Relaxed surfaces of LiAlTe2 (I-42d)

Miller indices refer to the conventional cell with roughly a = 6.2 Å, c = 11.5 Å. A slab's termination, or an adsorbate's site, needn't be the most stable one. Unless it was free, the lattice is the bulk crystal's, which may come from another functional.

A (101) slab (6 Al, 6 Li and 12 Te atoms), relaxed in r2SCAN+rVV10 with the first 10 atoms held:
24
Lattice="6.2075 0 0 -3.1037 6.5857 0 0 0 29.9416" pbc="T T F"
Li 3.104 2.561 11.862
Te 1.552 0.518 12.605
Al 0 5.123 13.231
Te 4.722 3.111 13.915
Al 0 1.099 14.599
Te 1.552 5.704 15.225
Li 3.104 3.66 15.968
Te 1.485 1.648 16.652
Li 0 6.222 17.337
Te -1.552 4.178 18.08
Te 1.558 3.548 6.951
Te -1.571 6.012 8.028
Al 2.707 1.676 8.187
Al 0.002 4.133 8.936
Te 4.732 2.056 9.693
Li -3.008 6.486 10.33
Te 1.428 4.587 11.104
Al -0.009 2.189 18.721
Te 4.752 0.15 19.458
Al 3.234 4.774 20.224
Te 1.614 2.734 20.698
Li 2.813 0.388 21.339
Li -0.124 3.544 22.509
Te -2.017 5.315 22.54

A (102) slab (10 Al, 10 Li and 20 Te atoms), relaxed in r2SCAN+rVV10:
40
Lattice="6.2075 0 0 0 17.0025 0 0 0 22.8333" pbc="T T F"
Te 4.617 2.205 6.612
Te 4.334 14.779 6.749
Te 4.855 6.279 6.795
Te 4.604 10.436 7.059
Li 6.048 12.815 7.2
Li 5.913 16.891 7.189
Al 5.882 4.045 7.632
Al 5.918 8.377 7.753
Li 3.345 1.898 9.028
Al 3.272 14.732 9.035
Li 3.297 6.119 9.141
Te 1.666 12.621 9.199
Te 1.624 16.788 9.169
Te 1.712 8.324 9.313
Al 3.159 10.536 9.25
Te 1.572 4.053 9.356
Li 0.057 12.532 11.334
Te 4.677 14.703 11.308
Al 0.111 16.74 11.276
Te 4.775 1.843 11.417
Te 4.638 10.345 11.417
Te 4.677 5.986 11.525
Li 0.057 8.157 11.5
Al 0.111 3.949 11.557
Te 1.712 12.365 13.52
Te 1.572 16.636 13.478
Te 1.666 8.068 13.635
Al 3.159 10.153 13.583
Te 1.624 3.901 13.664
Li 3.297 14.57 13.692
Li 3.345 1.789 13.806
Al 3.272 5.957 13.799
Al 5.918 12.312 15.08
Al 5.882 16.644 15.201
Li 5.913 3.798 15.644
Li 6.048 7.874 15.633
Te 4.604 10.253 15.774
Te 4.855 14.41 16.038
Te 4.334 5.91 16.084
Te 4.617 1.482 16.221

A (211) slab (8 Al, 8 Li and 16 Te atoms), relaxed in r2SCAN+rVV10 with the first 14 atoms held:
32
Lattice="7.2804 0 0 -0.6585 11.3858 0 0 0 26.0149" pbc="T T F"
Te 5.821 3.176 10.785
Al 6.622 9.694 11.18
Te 4.169 10.449 11.546
Li 5.628 5.616 11.855
Te 3.118 6.441 12.25
Li 4.634 1.539 12.53
Te 2.124 2.4 12.839
Al 2.982 8.848 13.205
Te 0.528 9.639 13.485
Al 1.988 4.77 13.88
Te 6.815 5.525 14.247
Li 0.994 0.693 14.555
Te 5.764 1.517 14.95
Li 6.622 8.002 15.23
Te 4.9 1.077 6.953
Li 0.238 1.557 7.512
Te 2.031 3.901 8.612
Al 4.331 2.697 8.728
Li 3.3 10.74 8.967
Te 0.58 11.352 9.506
Te 6.482 7.47 9.904
Li 1.575 6.358 10.014
Al 1.033 2.35 10.492
Al 5.234 3.916 15.404
Te 4.107 8.932 15.526
Te 2.999 4.658 16.312
Al 3.826 11.271 16.707
Te 2.07 0.755 17.11
Li 2.807 7.339 17.265
Te 0.246 7.727 17.851
Al -0.068 10.19 17.937
Te 5.073 11.184 18.937

A (001) slab (6 Al, 6 Li and 12 Te atoms), relaxed in r2SCAN+rVV10:
24
Lattice="6.2075 0 0 0 6.2075 0 0 0 31.6854" pbc="T T F"
Te 1.417 4.069 6.509
Li 0.355 6.136 7.846
Al 2.641 3.529 8.535
Te 4.615 4.773 9.693
Te 1.63 1.5 9.809
Al 3.167 0.024 11.336
Li 6.163 3.117 11.252
Te 1.577 4.727 12.79
Te 4.686 1.5 12.858
Al 0.052 0.004 14.325
Li 3.124 3.133 14.346
Te 1.521 1.552 15.843
Te 4.795 4.656 15.843
Li 3.124 6.178 17.339
Al 0.052 3.099 17.361
Te 4.686 1.603 18.828
Te 1.577 4.585 18.896
Al 3.167 3.08 20.349
Li 6.163 6.194 20.433
Te 1.63 1.604 21.877
Te 4.615 4.538 21.993
Al 2.641 5.783 23.151
Li 0.355 3.175 23.84
Te 1.417 5.242 25.177

A (110) slab (10 Al, 10 Li and 20 Te atoms), relaxed in r2SCAN+rVV10 with the first 16 atoms held:
40
Lattice="7.2804 0 0 -1.9878 7.0038 0 0 0 34.106" pbc="T T F"
Te 2.839 6.166 13.714
Al 0 0 13.761
Te 0.136 2.589 13.808
Li 2.646 3.502 13.761
Te -0.858 6.091 15.909
Li 3.64 0 15.956
Te 3.833 2.664 16.003
Al -0.994 3.502 15.956
Te 0.193 2.664 18.103
Li 0 0 18.15
Al 2.646 3.502 18.15
Te 2.783 6.091 18.197
Al 3.64 0 20.345
Te 3.777 2.589 20.298
Li -0.994 3.502 20.345
Te -0.801 6.166 20.392
Te -0.939 6.16 6.488
Te 3.698 2.797 6.931
Li 3.494 0.028 7.184
Al 5.965 3.92 7.443
Li -1.838 6.886 8.996
Te 0.126 2.621 9.146
Al 2.604 3.488 9.2
Te 2.814 6.087 9.359
Te 3.722 2.596 11.403
Li 6.288 3.482 11.5
Te -0.827 6.198 11.541
Al 1.658 6.994 11.525
Li 2.647 3.482 22.606
Te 2.813 6.198 22.565
Al -1.982 6.994 22.581
Te 0.082 2.596 22.703
Te -0.826 6.087 24.747
Al 6.244 3.488 24.906
Te 3.766 2.621 24.96
Li 1.802 6.886 25.11
Al 2.325 3.92 26.663
Li 7.134 0.028 26.922
Te 0.058 2.797 27.175
Te 2.701 6.16 27.618
